Relaxed structures from a DFT study of a Si vacancy near the interface of HfO2 on Si(001)

They can include metastable forms and reference structures, such as a clean host or a free molecule. Learned potentials proposed many of the starting structures, and made any amorphous part.

A periodic cell (H4Hf39O90Si103, charge -4), relaxed in r2SCAN:
236
Lattice="10.8885 0 0 0 10.8885 0 -0.3885 -0.5417 31.6355" pbc="T T T"
O 1.318 9.352 0.143
O 1.233 4.175 0.215
Si 7.617 8.354 0.387
Si 0.161 10.494 0.433
Si 5.319 10.669 0.439
Si 2.421 3.077 0.555
Si 7.436 3.169 0.745
Si 0.009 5.186 0.668
Si 2.372 8.222 0.712
Si 5.826 4.969 0.75
Si 1.247 1.327 1.705
Si 9.31 9.466 1.69
Si 6.513 1.314 1.83
Si 9.326 4.016 1.927
Si 6.692 6.786 1.923
Si 3.91 9.485 1.918
Si 3.972 4.109 1.954
Si 1.141 6.742 2.004
Si 7.999 -0.033 3.12
Si 2.552 0.028 3.217
Si 10.751 2.623 3.193
Si 10.618 8.15 3.23
Si 5.216 2.644 3.305
Si 2.589 5.441 3.321
Si 8.072 5.459 3.317
Si 5.268 8.101 3.271
Si 1.165 9.515 4.549
Si 9.357 1.299 4.553
Si 1.213 4.027 4.621
Si 6.625 4.062 4.596
Si 6.66 9.501 4.552
Si 3.862 1.339 4.687
Si 3.906 6.789 4.699
Si 9.413 6.777 4.704
Si 5.281 -0.057 5.949
Si 8.021 2.691 5.931
Si 10.708 -0.03 5.95
Si 5.227 5.341 6.028
Si -0.041 5.468 6.044
Si 2.455 8.119 5.992
Si 7.982 8.144 5.97
Si 2.604 2.775 6.073
Si 6.643 1.32 7.308
Si 1.174 1.365 7.312
Si 9.416 4.05 7.29
Si 6.598 6.78 7.307
Si 3.909 9.45 7.291
Si 9.352 9.492 7.333
Si 1.407 6.657 7.548
Si 3.783 4.248 7.575
Si 2.546 -0.043 8.616
Si 5.251 2.705 8.617
Si 8.008 5.408 8.611
Si 10.745 8.092 8.618
Si 7.974 -0.055 8.693
Si -0.088 2.776 8.721
Si 5.106 7.972 8.706
Si 3.51 6.331 9.602
Si 1.429 4.27 9.841
Si 3.887 1.32 9.993
Si 9.389 1.358 9.978
Si 6.64 4.063 9.977
Si 9.378 6.735 10.005
Si 6.534 9.405 9.96
Si 1.218 9.459 9.987
Si 5.178 5.427 11.22
Si 2.628 8.003 11.199
Si 5.207 -0.086 11.344
Si -0.124 -0.02 11.31
Si 2.503 2.717 11.311
Si 8.025 2.732 11.325
Si -0.103 5.349 11.323
Si 7.92 8.05 11.318
Si 9.339 9.471 12.538
Si 6.567 1.399 12.589
Si 1.218 1.324 12.745
Si 3.943 4.015 12.66
Si 9.387 4.062 12.749
Si 6.562 6.661 12.713
Si 1.247 6.768 12.655
Si 3.832 9.405 12.704
Si 7.98 0.022 13.774
Si 10.691 8.129 13.91
Si 2.646 5.393 14.044
Si 2.548 -0.06 14.143
Si -0.111 2.712 14.132
Si 5.25 2.68 14.101
Si 7.977 5.355 14.147
Si 5.21 8.049 14.079
Si 6.676 9.556 15.114
Si 9.25 1.298 15.262
Si 9.473 6.736 15.365
Si 1.125 9.4 15.395
Si 1.332 4.072 15.505
Si 3.955 1.274 15.556
Si 6.596 3.998 15.578
Si 3.928 6.695 15.612
Si 8.138 8.324 16.386
Si 10.341 10.586 16.523
Si 1.99 7.598 16.633
Si 5.567 -0.041 16.721
Si 7.688 2.264 16.745
Si 0.346 5.852 16.686
Si 2.942 2.956 16.888
Si 5.161 5.182 17.094
O 9.181 9.481 17.205
O 6.655 1.071 17.332
O 7.031 7.644 17.343
O 4.057 4 17.658
H 8.383 2.804 17.947
O 10.597 0.42 18.013
H 2.151 8.032 18.046
O 5.04 9.87 17.988
O -0.019 5.429 18.225
O 2.383 2.347 18.331
O 5.765 5.753 18.537
Hf 5.986 7.999 18.982
Hf 9.221 10.233 19.275
Hf 0.987 1.396 19.424
O 7.703 8.998 19.424
O 3.918 7.901 19.591
O 1.685 10.306 19.55
Hf 3.695 10.005 19.688
O 10.578 2.848 19.786
O 8.081 0.9 19.892
O 4.317 1.08 19.935
Hf 10.124 4.873 19.947
O 8.587 6.171 19.87
O 5.955 3.024 20.049
Hf 3.909 3.188 20.114
O 10.104 8.765 20.312
Hf 6.82 4.982 20.416
O 2.47 4.585 20.474
O 8.495 3.787 20.623
O 6.512 7.146 20.734
O 5.479 9.77 20.657
O 10.485 0.39 20.776
Hf 6.238 0.941 20.77
O 4.808 5.09 21.035
O 2.065 1.982 21.058
Hf 3.346 6.642 21.133
Hf 8.367 7.865 21.169
Hf 9.216 2.029 21.357
O 0.342 5.293 21.546
Hf 0.861 9.608 21.471
O 1.519 7.667 21.578
O 2.955 10.09 21.637
O 7.622 9.91 21.909
O 7.33 1.963 22.188
O 4.008 2.929 22.203
Hf 1.678 3.823 22.267
O 4.425 7.687 22.341
O 9.143 6.379 22.439
O 6.897 4.971 22.484
O -0.225 2.843 22.556
O 5.248 0.531 22.651
Hf 3.202 0.906 22.717
Hf 5.697 9.148 22.756
O 3.034 5.457 22.936
O 10.198 8.762 22.873
Hf 0.17 6.784 23.002
Hf 5.01 4.55 23.196
O 1.077 -0.213 23.257
O 7.406 7.976 23.253
O 9.224 0.783 23.423
O 2.045 2.285 23.681
Hf 8.624 9.769 23.724
Hf 7.838 6.021 24.024
Hf 0.214 1.509 24.088
Hf 6.801 1.507 24.1
O 0.871 5.067 24.072
O 1.659 7.755 24.344
O 5.956 3.248 24.362
O 6.668 10.379 24.426
O 3.321 -0.211 24.485
O 5.738 6.002 24.522
O 4.972 8.612 24.769
O 9.952 6.679 24.854
Hf 2.627 6.016 24.966
O 3.672 4.266 25.108
O 8.557 4.438 25.236
Hf 1.668 9.607 25.263
O 0.264 2.891 25.543
O 5.158 1.358 25.642
O 8.836 9.635 25.72
O 0.742 0.437 25.793
O 7.995 1.534 25.785
Hf 10.537 4.84 25.79
O 7.67 7.066 25.845
Hf 4.778 10.296 25.914
Hf 5.697 7.279 26.107
Hf 4.403 3.021 26.427
O 3.686 6.859 26.495
O 1.435 5.706 26.571
Hf 9.434 7.801 26.583
O 0.348 8.757 26.693
O 3.045 9.532 26.785
Hf 7.834 3.292 26.89
O 5.981 4.185 26.902
O 6.22 9.205 27.068
Hf 8.016 -0.137 27.347
Hf 0.501 1.852 27.366
O 2.533 2.709 27.36
O 9.814 3.416 27.372
O 9.91 6.026 27.53
O 9.829 0.53 27.867
O 4.514 0.316 27.976
O 7.123 1.694 28.062
O 6.137 6.735 28.12
Hf 2.428 6.717 28.169
O 8.932 8.93 28.226
O 1.449 0.251 28.551
O 3.727 5.275 28.671
Hf -0.066 9.756 28.728
O 4.77 2.944 28.77
O 7.86 4.329 28.759
Hf 3.121 9.963 28.849
Hf 5.893 4.889 28.915
Hf 10.15 4.663 29.049
O 1.613 8.496 28.989
O 0.563 2.998 29.098
O 4.268 8.331 29.143
O 6.929 -0.469 29.21
Hf 2.536 3.629 29.189
O 1.256 5.398 29.188
Hf 6.283 8.466 29.227
Hf 5.66 1.165 29.333
O 7.449 7.338 30.471
O 10.231 10.283 30.532
O 4.38 -0.125 30.601
O 2.809 2.417 30.742
O 5.382 4.861 30.807
H 7.192 2.291 30.87
O 9.812 5.148 30.918
H 2.624 7.019 31.165
O 6.022 8.964 31.517

A periodic cell (H4Hf39O90Si103, charge -3, net moment 1 μB), relaxed in r2SCAN:
236
Lattice="10.8885 0 0 0 10.8885 0 -0.3885 -0.5417 31.6355" pbc="T T T"
O 1.269 9.293 0.15
O 1.135 4.088 0.266
Si 7.576 8.326 0.4
Si 0.124 10.448 0.426
Si 5.289 10.652 0.44
Si 2.366 3.033 0.565
Si 7.385 3.139 0.747
Si 5.774 4.937 0.741
Si 10.83 5.145 0.68
Si 2.331 8.173 0.713
Si 1.204 1.265 1.715
Si 9.273 9.437 1.694
Si 6.475 1.289 1.843
Si 9.246 3.991 1.95
Si 6.63 6.75 1.928
Si 3.868 9.445 1.912
Si 3.921 4.072 1.953
Si 1.094 6.697 2.005
Si 7.959 10.822 3.123
Si 2.498 -0.053 3.23
Si 10.688 2.574 3.17
Si 10.57 8.108 3.225
Si 5.163 2.61 3.307
Si 2.538 5.398 3.322
Si 7.971 5.419 3.346
Si 5.214 8.064 3.283
Si 9.311 1.264 4.552
Si 1.148 3.974 4.589
Si 1.114 9.433 4.587
Si 6.617 9.467 4.553
Si 3.83 1.264 4.662
Si 6.527 4.02 4.65
Si 3.846 6.744 4.71
Si 9.331 6.755 4.683
Si 10.662 -0.073 5.943
Si 7.969 2.655 5.928
Si 5.246 -0.102 5.959
Si 2.506 2.65 6.002
Si 10.724 5.39 5.978
Si 7.928 8.118 5.981
Si 5.12 5.319 6.097
Si 2.417 8.032 6.052
Si 1.103 1.317 7.316
Si 6.618 1.287 7.304
Si 9.366 3.991 7.288
Si 6.56 6.74 7.329
Si 3.861 9.421 7.31
Si 9.312 9.477 7.328
Si 3.671 4.02 7.55
Si 1.198 6.553 7.528
Si 2.537 -0.033 8.622
Si 8.013 5.403 8.614
Si 10.695 8.1 8.641
Si 8.003 -0.019 8.7
Si 5.253 2.657 8.652
Si 0.018 2.888 8.703
Si 5.148 8.02 8.716
Si 1.887 4.729 9.332
Si 9.46 1.434 9.933
Si 3.886 1.31 10.026
Si 6.647 4.065 9.972
Si 3.734 6.559 9.981
Si 9.369 6.738 10.026
Si 6.576 9.447 9.992
Si 1.211 9.472 9.982
Si 2.538 2.873 11.162
Si 0.058 5.393 11.162
Si -0.095 0.038 11.295
Si 8.079 2.765 11.307
Si 2.602 8.125 11.34
Si 7.957 8.088 11.335
Si 5.25 -0.047 11.363
Si 5.292 5.411 11.354
Si 9.382 9.519 12.534
Si 6.62 1.441 12.587
Si 1.285 1.434 12.656
Si 3.954 4.002 12.679
Si 9.504 4.125 12.651
Si 1.243 6.774 12.679
Si 6.646 6.721 12.771
Si 3.9 9.485 12.764
Si 8.016 0.053 13.774
Si 10.716 8.172 13.916
Si 2.676 5.414 14.046
Si 2.564 0.029 14.118
Si 5.303 2.708 14.109
Si -0.069 2.755 14.087
Si 8.076 5.37 14.12
Si 5.247 8.08 14.114
Si 6.713 9.595 15.122
Si 9.294 1.342 15.243
Si 9.509 6.777 15.369
Si 1.157 9.458 15.377
Si 3.994 1.309 15.549
Si 1.353 4.103 15.498
Si 6.657 4.035 15.563
Si 3.953 6.719 15.613
Si 8.161 8.353 16.392
Si 10.368 -0.263 16.517
Si 2.019 7.649 16.616
Si 5.597 -0.009 16.725
Si 7.73 2.297 16.737
Si 0.379 5.89 16.686
Si 2.962 2.98 16.881
Si 5.197 5.206 17.079
O 9.212 9.511 17.192
O 6.689 1.107 17.314
O 7.05 7.67 17.337
O 4.092 4.019 17.615
H 8.428 2.823 17.942
O 10.616 0.451 18.006
H 2.193 8.093 18.022
O 5.063 9.901 17.981
O 0.015 5.463 18.221
O 2.407 2.368 18.32
O 5.789 5.769 18.525
Hf 6.006 8.017 18.988
Hf 9.246 10.25 19.271
Hf 1.011 1.414 19.423
O 7.727 9.014 19.419
O 1.699 10.32 19.542
O 3.934 7.908 19.582
Hf 3.708 10.014 19.684
O 10.601 2.865 19.779
O 8.098 0.909 19.883
O 4.336 1.086 19.932
Hf 10.144 4.889 19.938
O 8.607 6.184 19.862
O 5.976 3.033 20.043
Hf 3.933 3.195 20.13
O 10.124 8.777 20.305
Hf 6.838 4.991 20.413
O 2.485 4.589 20.472
O 8.515 3.8 20.615
O 5.495 9.769 20.647
O 6.532 7.157 20.73
O 10.503 0.405 20.768
Hf 6.257 0.939 20.766
O 4.823 5.095 21.029
O 2.085 1.989 21.058
Hf 3.357 6.646 21.127
Hf 8.388 7.876 21.166
Hf 9.229 2.042 21.349
O 0.354 5.3 21.542
Hf 0.875 9.613 21.465
O 1.531 7.673 21.577
O 2.969 10.096 21.63
O 7.63 9.92 21.909
O 7.344 1.967 22.179
O 4.029 2.927 22.206
Hf 1.686 3.828 22.265
O 4.438 7.688 22.333
O 9.153 6.383 22.433
O 6.91 4.979 22.477
O 5.261 0.53 22.648
O -0.214 2.846 22.554
Hf 3.215 0.908 22.718
Hf 5.708 9.148 22.752
O 3.045 5.457 22.933
O 10.202 8.766 22.866
Hf 0.178 6.788 23
Hf 5.027 4.55 23.195
O 1.086 -0.214 23.252
O 7.417 7.981 23.252
O 9.23 0.787 23.426
O 2.054 2.286 23.678
Hf 8.632 9.772 23.725
Hf 7.846 6.026 24.019
Hf 0.222 1.507 24.082
Hf 6.808 1.508 24.088
O 0.875 5.064 24.068
O 1.66 7.749 24.346
O 5.99 3.256 24.355
O 6.668 10.378 24.433
O 3.323 -0.218 24.481
O 5.741 6.002 24.518
O 4.975 8.608 24.763
O 9.952 6.674 24.85
Hf 2.63 6.005 24.96
O 3.678 4.255 25.106
O 8.555 4.436 25.234
Hf 1.671 9.602 25.26
O 0.263 2.884 25.544
O 5.147 1.365 25.623
O 8.84 9.628 25.721
O 0.739 0.428 25.79
O 7.991 1.524 25.787
Hf 10.532 4.83 25.784
O 7.667 7.062 25.845
Hf 4.787 10.296 25.901
Hf 5.691 7.274 26.102
Hf 4.382 3.008 26.434
O 3.68 6.851 26.494
O 1.432 5.69 26.567
Hf 9.43 7.79 26.58
O 0.349 8.747 26.701
O 3.052 9.523 26.779
Hf 7.819 3.285 26.876
O 5.96 4.171 26.91
O 6.221 9.2 27.067
Hf 8.01 -0.146 27.344
Hf 0.487 1.839 27.364
O 2.518 2.696 27.362
O 9.798 3.402 27.368
O 9.907 6.013 27.528
O 9.824 0.513 27.87
O 4.511 0.313 27.965
O 7.114 1.685 28.061
O 6.129 6.723 28.116
Hf 2.402 6.694 28.155
O 8.923 8.913 28.227
O 1.442 0.236 28.552
O 3.71 5.264 28.663
Hf -0.068 9.739 28.719
O 4.75 2.932 28.785
O 7.845 4.319 28.757
Hf 3.118 9.949 28.83
Hf 5.878 4.88 28.912
Hf 10.128 4.643 29.044
O 1.619 8.481 28.992
O 0.547 2.986 29.097
O 6.923 -0.479 29.216
Hf 2.521 3.616 29.188
O 1.239 5.38 29.196
O 4.285 8.343 29.164
Hf 6.289 8.454 29.218
Hf 5.653 1.152 29.324
O 7.417 7.308 30.49
O 10.212 10.254 30.529
O 4.37 -0.121 30.613
O 2.757 2.411 30.757
O 5.339 4.841 30.806
H 7.18 2.267 30.882
O 9.774 5.107 30.923
H 2.596 6.963 31.181
O 6.004 8.952 31.543

A periodic cell (H4Hf39O90Si103, charge -3, net moment 1 μB), relaxed in r2SCAN:
236
Lattice="10.8885 0 0 0 10.8885 0 -0.3885 -0.5417 31.6355" pbc="T T T"
O 1.312 9.336 0.141
O 1.212 4.159 0.23
Si 7.622 8.356 0.381
Si 0.155 10.478 0.418
Si 5.327 10.676 0.43
Si 2.408 3.067 0.546
Si 7.424 3.163 0.735
Si 5.815 4.964 0.736
Si -0.009 5.179 0.661
Si 2.37 8.207 0.699
Si 1.235 1.309 1.685
Si 9.31 9.464 1.693
Si 6.514 1.313 1.836
Si 9.305 4.006 1.916
Si 3.965 4.096 1.943
Si 6.69 6.781 1.904
Si 3.91 9.481 1.894
Si 1.131 6.735 1.992
Si 7.998 -0.036 3.12
Si 2.545 0.011 3.195
Si 10.723 2.594 3.159
Si 5.277 8.11 3.245
Si 10.614 8.144 3.224
Si 5.211 2.641 3.302
Si 2.579 5.43 3.3
Si 8.052 5.452 3.305
Si 1.159 9.511 4.541
Si 9.347 1.288 4.557
Si 1.182 3.999 4.559
Si 6.616 4.058 4.599
Si 3.912 6.796 4.649
Si 6.66 9.502 4.553
Si 3.86 1.312 4.662
Si 9.387 6.776 4.683
Si 10.703 -0.044 5.949
Si 8.008 2.687 5.932
Si 5.277 -0.06 5.95
Si 2.55 2.73 6.005
Si 5.217 5.37 6.002
Si 10.806 5.419 5.979
Si 2.481 8.117 5.958
Si 7.979 8.14 5.973
Si 6.613 1.345 7.312
Si 1.158 1.351 7.312
Si 9.407 4.034 7.29
Si 6.596 6.779 7.313
Si 3.908 9.448 7.295
Si 9.379 9.46 7.338
Si 3.69 4.249 7.441
Si 1.423 6.57 7.412
Si 2.55 -0.038 8.614
Si 5.188 2.762 8.632
Si 8.015 5.411 8.609
Si -0.082 8.029 8.629
Si 7.99 -0.042 8.693
Si -0.093 2.768 8.725
Si 5.165 8.03 8.719
Si 1.424 4.248 9.845
Si 3.695 6.52 9.842
Si 3.874 1.332 10.003
Si 9.391 1.362 9.981
Si 6.634 4.083 9.975
Si 9.393 6.721 10.013
Si 6.574 9.442 9.982
Si 1.234 9.457 9.986
Si -0.117 -0.02 11.312
Si 2.495 2.722 11.328
Si 8.025 2.743 11.324
Si -0.09 5.339 11.331
Si 5.242 5.436 11.31
Si 2.626 8.07 11.295
Si 7.95 8.061 11.327
Si 5.223 -0.057 11.352
Si 6.582 1.413 12.601
Si 9.359 9.477 12.553
Si 3.94 4.016 12.681
Si 1.25 6.758 12.679
Si 1.22 1.326 12.759
Si 9.393 4.065 12.757
Si 6.612 6.692 12.763
Si 3.868 9.453 12.753
Si 7.993 0.028 13.783
Si 10.702 8.132 13.927
Si -0.113 2.713 14.141
Si 5.265 2.688 14.112
Si 2.654 5.397 14.066
Si 5.228 8.066 14.109
Si 2.55 -0.041 14.17
Si 8.003 5.355 14.175
Si 6.689 9.575 15.133
Si 9.251 1.305 15.277
Si 9.483 6.747 15.386
Si 1.132 9.407 15.41
Si 1.328 4.077 15.511
Si 3.965 1.29 15.565
Si 6.603 4.008 15.591
Si 3.934 6.706 15.623
Si 8.139 8.331 16.404
Si 10.343 10.592 16.535
Si 1.996 7.606 16.646
Si 5.57 -0.028 16.735
Si 0.354 5.858 16.701
Si 7.691 2.274 16.762
Si 2.937 2.962 16.895
Si 5.161 5.19 17.099
O 9.189 9.483 17.21
O 6.654 1.086 17.343
O 7.024 7.647 17.343
O 4.053 4.008 17.64
O 10.598 0.426 18.017
H 8.391 2.816 17.959
O 5.035 9.878 17.984
H 2.162 8.041 18.055
O -0.01 5.43 18.233
O 2.38 2.345 18.328
O 5.761 5.757 18.539
Hf 5.985 8.003 18.996
Hf 9.225 10.236 19.285
Hf 0.989 1.399 19.436
O 7.707 8.999 19.422
O 1.682 10.305 19.549
O 3.917 7.899 19.588
Hf 3.69 10.005 19.692
O 10.578 2.848 19.788
O 8.084 0.902 19.89
O 4.319 1.076 19.936
O 8.585 6.169 19.863
O 5.96 3.023 20.044
Hf 10.122 4.872 19.955
Hf 3.916 3.185 20.135
O 10.108 8.762 20.311
Hf 6.822 4.978 20.421
O 2.472 4.579 20.477
O 8.496 3.787 20.632
O 5.482 9.76 20.648
O 6.514 7.145 20.738
O 10.486 0.389 20.779
Hf 6.241 0.932 20.768
O 4.809 5.084 21.037
O 2.07 1.98 21.064
Hf 3.344 6.638 21.133
Hf 8.371 7.863 21.169
Hf 9.214 2.027 21.364
O 0.344 5.292 21.547
Hf 0.862 9.603 21.473
O 1.52 7.664 21.578
O 2.955 10.086 21.637
O 7.622 9.912 21.903
O 7.324 1.96 22.185
O 4.018 2.919 22.211
Hf 1.675 3.822 22.272
O 4.424 7.684 22.338
O 9.142 6.374 22.432
O 6.898 4.969 22.484
O 5.247 0.518 22.649
O -0.224 2.842 22.558
Hf 3.202 0.9 22.723
Hf 5.698 9.142 22.753
O 3.035 5.454 22.935
O 10.195 8.759 22.869
Hf 0.168 6.783 23.001
Hf 5.012 4.547 23.2
O 1.077 -0.219 23.258
O 7.409 7.976 23.25
O 9.224 0.784 23.414
O 2.045 2.28 23.683
Hf 8.624 9.77 23.72
Hf 7.837 6.022 24.02
Hf 0.213 1.504 24.087
Hf 6.795 1.505 24.095
O 0.87 5.063 24.069
O 1.654 7.751 24.344
O 5.969 3.253 24.369
O 6.669 10.375 24.429
O 3.316 -0.219 24.486
O 5.734 6.003 24.518
O 9.947 6.675 24.849
O 4.969 8.609 24.763
Hf 2.626 6.012 24.96
O 3.67 4.261 25.103
O 8.554 4.436 25.227
Hf 1.667 9.602 25.263
O 0.26 2.885 25.543
O 5.149 1.357 25.625
O 8.845 9.633 25.715
O 0.736 0.429 25.794
O 7.995 1.531 25.777
Hf 10.531 4.833 25.782
O 7.664 7.063 25.842
Hf 4.781 10.294 25.907
Hf 5.689 7.276 26.102
Hf 4.393 3.015 26.423
O 3.678 6.855 26.492
O 1.428 5.697 26.563
Hf 9.426 7.795 26.578
O 0.348 8.745 26.705
O 3.049 9.524 26.785
Hf 7.822 3.293 26.874
O 5.966 4.188 26.898
O 6.224 9.207 27.061
Hf 8.013 -0.134 27.334
Hf 0.492 1.846 27.365
O 2.522 2.707 27.355
O 9.8 3.408 27.366
O 9.904 6.018 27.522
O 9.826 0.522 27.866
O 4.509 0.322 27.963
O 7.114 1.699 28.047
O 6.132 6.736 28.115
Hf 2.397 6.704 28.151
O 8.92 8.922 28.221
O 1.444 0.244 28.551
O 3.71 5.281 28.669
Hf -0.066 9.746 28.713
O 4.757 2.948 28.765
O 7.849 4.33 28.752
Hf 3.124 9.957 28.837
Hf 5.88 4.892 28.902
Hf 10.128 4.653 29.039
O 1.624 8.489 28.991
O 0.55 2.994 29.095
O 6.93 -0.458 29.202
Hf 2.524 3.629 29.179
O 1.236 5.391 29.185
O 4.303 8.366 29.171
Hf 6.308 8.472 29.211
Hf 5.653 1.168 29.315
O 7.461 7.341 30.471
O 10.219 10.262 30.523
O 4.394 -0.097 30.61
O 2.794 2.418 30.737
O 5.366 4.857 30.799
H 7.194 2.286 30.868
O 9.794 5.135 30.915
H 2.623 6.994 31.161
O 6.041 8.977 31.528

A periodic cell (H4Hf39O90Si103, charge -2), relaxed in r2SCAN:
236
Lattice="10.8885 0 0 0 10.8885 0 -0.3885 -0.5417 31.6355" pbc="T T T"
O 1.255 9.275 0.158
O 1.095 4.049 0.3
Si 7.565 8.322 0.406
Si 0.115 10.435 0.424
Si 5.283 10.651 0.442
Si 2.349 3.019 0.574
Si 5.761 4.929 0.738
Si 10.808 5.131 0.688
Si 2.322 8.158 0.714
Si 7.372 3.132 0.753
Si 1.193 1.242 1.728
Si 9.264 9.428 1.697
Si 6.464 1.284 1.851
Si 6.612 6.742 1.933
Si 3.857 9.434 1.91
Si 9.218 3.987 1.967
Si 3.907 4.065 1.954
Si 1.082 6.684 2.004
Si 7.946 10.812 3.122
Si 10.672 2.562 3.167
Si 10.555 8.092 3.223
Si 2.484 10.807 3.243
Si 5.144 2.599 3.308
Si 2.525 5.388 3.321
Si 5.196 8.054 3.285
Si 7.936 5.41 3.363
Si 9.296 1.254 4.546
Si 1.133 3.962 4.58
Si 1.096 9.398 4.603
Si 6.602 9.458 4.55
Si 3.818 1.246 4.659
Si 6.49 4.006 4.669
Si 3.829 6.731 4.715
Si 9.306 6.751 4.68
Si 10.643 -0.088 5.933
Si 7.948 2.639 5.92
Si 2.486 2.63 5.988
Si 10.695 5.372 5.96
Si 7.909 8.111 5.982
Si 5.233 10.774 5.958
Si 5.084 5.317 6.123
Si 2.41 7.999 6.08
Si 1.092 1.293 7.296
Si 6.607 1.277 7.297
Si 9.336 3.987 7.269
Si 6.545 6.734 7.333
Si 3.849 9.413 7.315
Si 9.295 9.473 7.32
Si 1.132 6.519 7.545
Si 3.635 3.97 7.567
Si 2.53 -0.034 8.62
Si 8.005 5.403 8.612
Si 10.678 8.115 8.645
Si 7.999 -0.017 8.693
Si 5.26 2.649 8.655
Si 0 2.877 8.653
Si 5.138 8.018 8.718
Si 1.851 4.697 9.349
Si 9.46 1.44 9.936
Si 3.896 1.302 10.017
Si 6.645 4.071 9.972
Si 3.736 6.565 10.021
Si 9.351 6.757 10.018
Si 1.21 9.478 9.983
Si 6.572 9.453 9.996
Si 0.077 5.455 11.149
Si 2.591 2.899 11.152
Si -0.092 0.048 11.292
Si 8.083 2.776 11.303
Si 7.957 8.106 11.342
Si 5.258 -0.036 11.369
Si 5.312 5.427 11.367
Si 2.61 8.151 11.352
Si 9.385 9.535 12.535
Si 1.281 1.466 12.636
Si 6.63 1.452 12.588
Si 9.528 4.13 12.627
Si 3.976 4.028 12.691
Si 1.26 6.801 12.691
Si 6.659 6.742 12.779
Si 3.913 9.503 12.77
Si 8.023 0.068 13.778
Si 10.716 8.189 13.917
Si 2.576 0.06 14.101
Si 5.317 2.717 14.109
Si -0.059 2.776 14.086
Si 2.684 5.431 14.053
Si 8.105 5.393 14.105
Si 5.256 8.098 14.119
Si 6.72 9.613 15.125
Si 9.301 1.36 15.24
Si 9.517 6.796 15.375
Si 1.162 9.485 15.359
Si 4 1.326 15.544
Si 1.359 4.123 15.499
Si 6.677 4.054 15.544
Si 3.963 6.74 15.611
Si 8.162 8.368 16.396
Si 10.373 -0.247 16.515
Si 2.03 7.68 16.604
Si 5.598 0.006 16.725
Si 7.737 2.316 16.734
Si 0.39 5.913 16.691
Si 2.968 2.993 16.877
Si 5.21 5.226 17.069
O 9.221 9.523 17.181
O 6.69 1.13 17.297
O 7.045 7.684 17.33
O 4.107 4.034 17.572
H 8.433 2.844 17.938
O 10.628 0.46 17.999
H 2.208 8.136 18.005
O 5.064 9.918 17.972
O 0.032 5.482 18.22
O 2.418 2.378 18.31
O 5.797 5.776 18.515
Hf 6.013 8.024 19
Hf 9.26 10.255 19.272
Hf 1.025 1.423 19.427
O 7.742 9.017 19.413
O 1.705 10.325 19.537
O 3.94 7.909 19.575
Hf 3.711 10.017 19.686
O 10.61 2.871 19.77
O 8.107 0.912 19.875
O 4.348 1.085 19.933
Hf 10.154 4.893 19.938
O 8.617 6.186 19.855
O 5.989 3.035 20.038
Hf 3.949 3.194 20.154
O 10.135 8.779 20.301
Hf 6.85 4.99 20.417
O 2.495 4.587 20.474
O 8.528 3.804 20.618
O 5.506 9.76 20.635
O 6.543 7.156 20.729
O 10.512 0.41 20.763
Hf 6.268 0.929 20.767
O 4.832 5.092 21.029
O 2.096 1.99 21.059
Hf 3.361 6.644 21.127
Hf 8.402 7.879 21.166
Hf 9.236 2.044 21.349
O 0.362 5.301 21.541
Hf 0.882 9.612 21.465
O 1.539 7.673 21.577
O 2.976 10.095 21.627
O 7.636 9.922 21.905
O 7.349 1.964 22.176
O 4.044 2.921 22.214
Hf 1.689 3.829 22.27
O 4.446 7.686 22.328
O 9.159 6.383 22.429
O 6.919 4.978 22.477
O 5.267 0.52 22.645
O -0.207 2.845 22.551
Hf 3.22 0.901 22.726
Hf 5.715 9.143 22.753
O 3.053 5.457 22.933
O 10.206 8.765 22.86
Hf 0.183 6.788 23.001
Hf 5.037 4.55 23.2
O 1.093 -0.215 23.25
O 7.426 7.982 23.25
O 9.236 0.787 23.423
O 2.06 2.285 23.678
Hf 8.637 9.772 23.727
Hf 7.853 6.027 24.019
Hf 0.228 1.504 24.082
Hf 6.813 1.507 24.087
O 0.879 5.061 24.067
O 1.662 7.746 24.348
O 6.006 3.258 24.358
O 6.675 10.375 24.435
O 3.325 -0.225 24.483
O 5.747 6.002 24.518
O 9.955 6.671 24.849
O 4.98 8.605 24.76
Hf 2.634 6.001 24.96
O 3.684 4.251 25.103
O 8.557 4.435 25.233
Hf 1.674 9.597 25.264
O 0.265 2.88 25.545
O 5.146 1.364 25.614
O 8.849 9.625 25.721
O 0.74 0.423 25.79
O 7.994 1.52 25.787
Hf 10.533 4.824 25.782
O 7.67 7.06 25.845
Hf 4.795 10.294 25.898
Hf 5.693 7.27 26.102
Hf 4.378 3.002 26.433
O 3.681 6.846 26.495
O 1.433 5.682 26.566
Hf 9.432 7.785 26.581
O 0.354 8.74 26.711
O 3.059 9.515 26.779
Hf 7.815 3.282 26.87
O 5.954 4.165 26.915
O 6.226 9.196 27.067
Hf 8.014 -0.149 27.341
Hf 0.486 1.834 27.365
O 2.516 2.691 27.363
O 9.794 3.395 27.368
O 9.909 6.005 27.527
O 9.827 0.506 27.872
O 4.513 0.313 27.96
O 7.113 1.683 28.058
Hf 2.391 6.683 28.149
O 6.131 6.718 28.116
O 8.923 8.906 28.229
O 1.443 0.23 28.554
O 3.704 5.262 28.665
Hf -0.065 9.731 28.717
O 4.745 2.928 28.796
O 7.841 4.315 28.757
Hf 3.122 9.942 28.823
Hf 5.875 4.876 28.91
Hf 10.121 4.634 29.042
O 1.627 8.474 28.997
O 0.544 2.981 29.099
O 6.927 -0.481 29.218
Hf 2.519 3.612 29.188
O 1.234 5.372 29.201
O 4.305 8.356 29.181
Hf 6.301 8.451 29.211
Hf 5.653 1.148 29.317
O 7.412 7.302 30.502
O 10.21 10.246 30.531
O 4.372 -0.112 30.623
O 2.738 2.413 30.769
O 5.329 4.836 30.81
H 7.189 2.26 30.895
O 9.762 5.087 30.928
H 2.589 6.944 31.188
O 6.005 8.955 31.563
